Relaxed structures: Y2Ni4GeSb3

In Y2Ni4GeSb3, one Ni atom in 12 (site 2 of 3) was replaced by Mn or Pd. All runs used one cell of 30 atoms, in which the atoms and the lattice relaxed.

Y2Ni4GeSb3 (C222), relaxed in PBEsol (our DFT code):
{"group": "C222", "cell": {"a": 6.007, "b": 6.012, "c": 9.89}, "sites": [["Ge", "2c", 0, 0.5, 0.5], ["Ni", "2a", 0, 0, 0], ["Ni", "2b", 0, 0.5, 0], ["Ni", "4k", 0.25, 0.25, 0.3791], ["Sb", "2d", 0, 0, 0.5], ["Sb", "4k", 0.25, 0.25, 0.1329], ["Y", "4k", 0.25, 0.25, 0.7497]]}

Y2Ni4GeSb3 (C222), relaxed in SG4 (VASP):
{"group": "C222", "cell": {"a": 6.003, "b": 6.008, "c": 9.904}, "sites": [["Ge", "2c", 0, 0.5, 0.5], ["Ni", "2a", 0, 0, 0], ["Ni", "2b", 0, 0.5, 0], ["Ni", "4k", 0.25, 0.25, 0.3788], ["Sb", "2d", 0, 0, 0.5], ["Sb", "4k", 0.25, 0.25, 0.133], ["Y", "4k", 0.25, 0.25, 0.7494]]}

Y2Ni4GeSb3 (C222), relaxed in r2SCAN (our DFT code):
{"group": "C222", "cell": {"a": 6.049, "b": 6.058, "c": 9.953}, "sites": [["Ge", "2c", 0, 0.5, 0.5], ["Ni", "2a", 0, 0, 0], ["Ni", "2b", 0, 0.5, 0], ["Ni", "4k", 0.25, 0.25, 0.3798], ["Sb", "2d", 0, 0, 0.5], ["Sb", "4k", 0.25, 0.25, 0.1328], ["Y", "4k", 0.25, 0.25, 0.7496]]}

Mn substituting for Ni (site 2 of 3) in Y2Ni4GeSb3 (C222), 1 in 12, spin-polarized, relaxed in PBEsol (our DFT code):
{"group": "C222", "cell": {"a": 6.01, "b": 17.991, "c": 9.984}, "sites": [["Ge", "2c", 0, 0.5, 0.5], ["Ge", "4h", 0, 0.167, 0.5], ["Mn", "2b", 0, 0.5, 0], ["Ni", "2a", 0, 0, 0], ["Ni", "4g", 0, 0.1683, 0], ["Ni", "4g", 0, 0.3357, 0], ["Ni", "4k", 0.25, 0.25, 0.3774], ["Ni", "8l", 0.2494, 0.0839, 0.6196], ["Sb", "2d", 0, 0, 0.5], ["Sb", "4h", 0, 0.3327, 0.5], ["Sb", "4k", 0.25, 0.25, 0.1328], ["Sb", "8l", 0.2437, 0.0844, 0.8635], ["Y", "4k", 0.25, 0.25, 0.7484], ["Y", "8l", 0.2471, 0.4164, 0.2543]]}

Mn substituting for Ni (site 2 of 3) in Y2Ni4GeSb3 (C222), 1 in 12, spin-polarized, relaxed in r2SCAN (our DFT code) (doubtful):
{"group": "C222", "cell": {"a": 6.04, "b": 18.064, "c": 10.164}, "sites": [["Ge", "2c", 0, 0.5, 0.5], ["Ge", "4h", 0, 0.1673, 0.5], ["Mn", "2b", 0, 0.5, 0], ["Ni", "2a", 0, 0, 0], ["Ni", "4g", 0, 0.1687, 0], ["Ni", "4g", 0, 0.3374, 0], ["Ni", "4k", 0.25, 0.25, 0.3753], ["Ni", "8l", 0.2495, 0.084, 0.6185], ["Sb", "2d", 0, 0, 0.5], ["Sb", "4h", 0, 0.3321, 0.5], ["Sb", "4k", 0.25, 0.25, 0.1319], ["Sb", "8l", 0.2383, 0.0857, 0.8601], ["Y", "4k", 0.25, 0.25, 0.7479], ["Y", "8l", 0.2463, 0.416, 0.2586]]}

Mn substituting for Ni (site 2 of 3) in Y2Ni4GeSb3 (C222), 1 in 12, spin-polarized, relaxed in HSE06 (our DFT code) (doubtful):
{"group": "C222", "cell": {"a": 6.045, "b": 18.119, "c": 10.074}, "sites": [["Ge", "2c", 0, 0.5, 0.5], ["Ge", "4h", 0, 0.1677, 0.5], ["Mn", "2b", 0, 0.5, 0], ["Ni", "2a", 0, 0, 0], ["Ni", "4g", 0, 0.1686, 0], ["Ni", "4g", 0, 0.3384, 0], ["Ni", "4k", 0.25, 0.25, 0.3754], ["Ni", "8l", 0.2498, 0.0839, 0.6159], ["Sb", "2d", 0, 0, 0.5], ["Sb", "4h", 0, 0.3317, 0.5], ["Sb", "4k", 0.25, 0.25, 0.1293], ["Sb", "8l", 0.2352, 0.0864, 0.8592], ["Y", "4k", 0.25, 0.25, 0.7501], ["Y", "8l", 0.2469, 0.4156, 0.259]]}

Pd substituting for Ni (site 2 of 3) in Y2Ni4GeSb3 (C222), 1 in 12, relaxed in PBEsol (our DFT code):
{"group": "C222", "cell": {"a": 6.04, "b": 18.121, "c": 9.902}, "sites": [["Ge", "2c", 0, 0.5, 0.5], ["Ge", "4h", 0, 0.1669, 0.5], ["Ni", "2a", 0, 0, 0], ["Ni", "4g", 0, 0.1699, 0], ["Ni", "4g", 0, 0.3336, 0], ["Ni", "4k", 0.25, 0.25, 0.3801], ["Ni", "8l", 0.2495, 0.0836, 0.6185], ["Pd", "2b", 0, 0.5, 0], ["Sb", "2d", 0, 0, 0.5], ["Sb", "4h", 0, 0.3331, 0.5], ["Sb", "4k", 0.25, 0.25, 0.1342], ["Sb", "8l", 0.2379, 0.0867, 0.8637], ["Y", "4k", 0.25, 0.25, 0.7473], ["Y", "8l", 0.2454, 0.417, 0.2529]]}

Pd substituting for Ni (site 2 of 3) in Y2Ni4GeSb3 (C222), 1 in 12, relaxed in SG4 (VASP):
{"group": "C222", "cell": {"a": 6.033, "b": 18.103, "c": 9.917}, "sites": [["Ge", "2c", 0, 0.5, 0.5], ["Ge", "4h", 0, 0.1669, 0.5], ["Ni", "2a", 0, 0, 0], ["Ni", "4g", 0, 0.1696, 0], ["Ni", "4g", 0, 0.3338, 0], ["Ni", "4k", 0.25, 0.25, 0.3796], ["Ni", "8l", 0.2496, 0.0836, 0.6187], ["Pd", "2b", 0, 0.5, 0], ["Sb", "2d", 0, 0, 0.5], ["Sb", "4h", 0, 0.333, 0.5], ["Sb", "4k", 0.25, 0.25, 0.1341], ["Sb", "8l", 0.2383, 0.0866, 0.8635], ["Y", "4k", 0.25, 0.25, 0.7471], ["Y", "8l", 0.2456, 0.4169, 0.2531]]}

Pd substituting for Ni (site 2 of 3) in Y2Ni4GeSb3 (C222), 1 in 12, relaxed in r2SCAN (our DFT code):
{"group": "C222", "cell": {"a": 6.085, "b": 18.249, "c": 9.968}, "sites": [["Ge", "2c", 0, 0.5, 0.5], ["Ge", "4h", 0, 0.167, 0.5], ["Ni", "2a", 0, 0, 0], ["Ni", "4g", 0, 0.1699, 0], ["Ni", "4g", 0, 0.3335, 0], ["Ni", "4k", 0.25, 0.25, 0.3808], ["Ni", "8l", 0.2493, 0.0837, 0.6178], ["Pd", "2b", 0, 0.5, 0], ["Sb", "2d", 0, 0, 0.5], ["Sb", "4h", 0, 0.3331, 0.5], ["Sb", "4k", 0.25, 0.25, 0.1341], ["Sb", "8l", 0.2379, 0.0868, 0.8637], ["Y", "4k", 0.25, 0.25, 0.747], ["Y", "8l", 0.2453, 0.417, 0.2532]]}

Pd substituting for Ni (site 2 of 3) in Y2Ni4GeSb3 (C222), 1 in 12, relaxed in HSE06 (our DFT code):
{"group": "C222", "cell": {"a": 6.091, "b": 18.227, "c": 9.884}, "sites": [["Ge", "2c", 0, 0.5, 0.5], ["Ge", "4h", 0, 0.1672, 0.5], ["Ni", "2a", 0, 0, 0], ["Ni", "4g", 0, 0.1694, 0], ["Ni", "4g", 0, 0.3341, 0], ["Ni", "4k", 0.25, 0.25, 0.3812], ["Ni", "8l", 0.2493, 0.0837, 0.6165], ["Pd", "2b", 0, 0.5, 0], ["Sb", "2d", 0, 0, 0.5], ["Sb", "4h", 0, 0.333, 0.5], ["Sb", "4k", 0.25, 0.25, 0.132], ["Sb", "8l", 0.2376, 0.0868, 0.8645], ["Y", "4k", 0.25, 0.25, 0.7498], ["Y", "8l", 0.2458, 0.4168, 0.251]]}
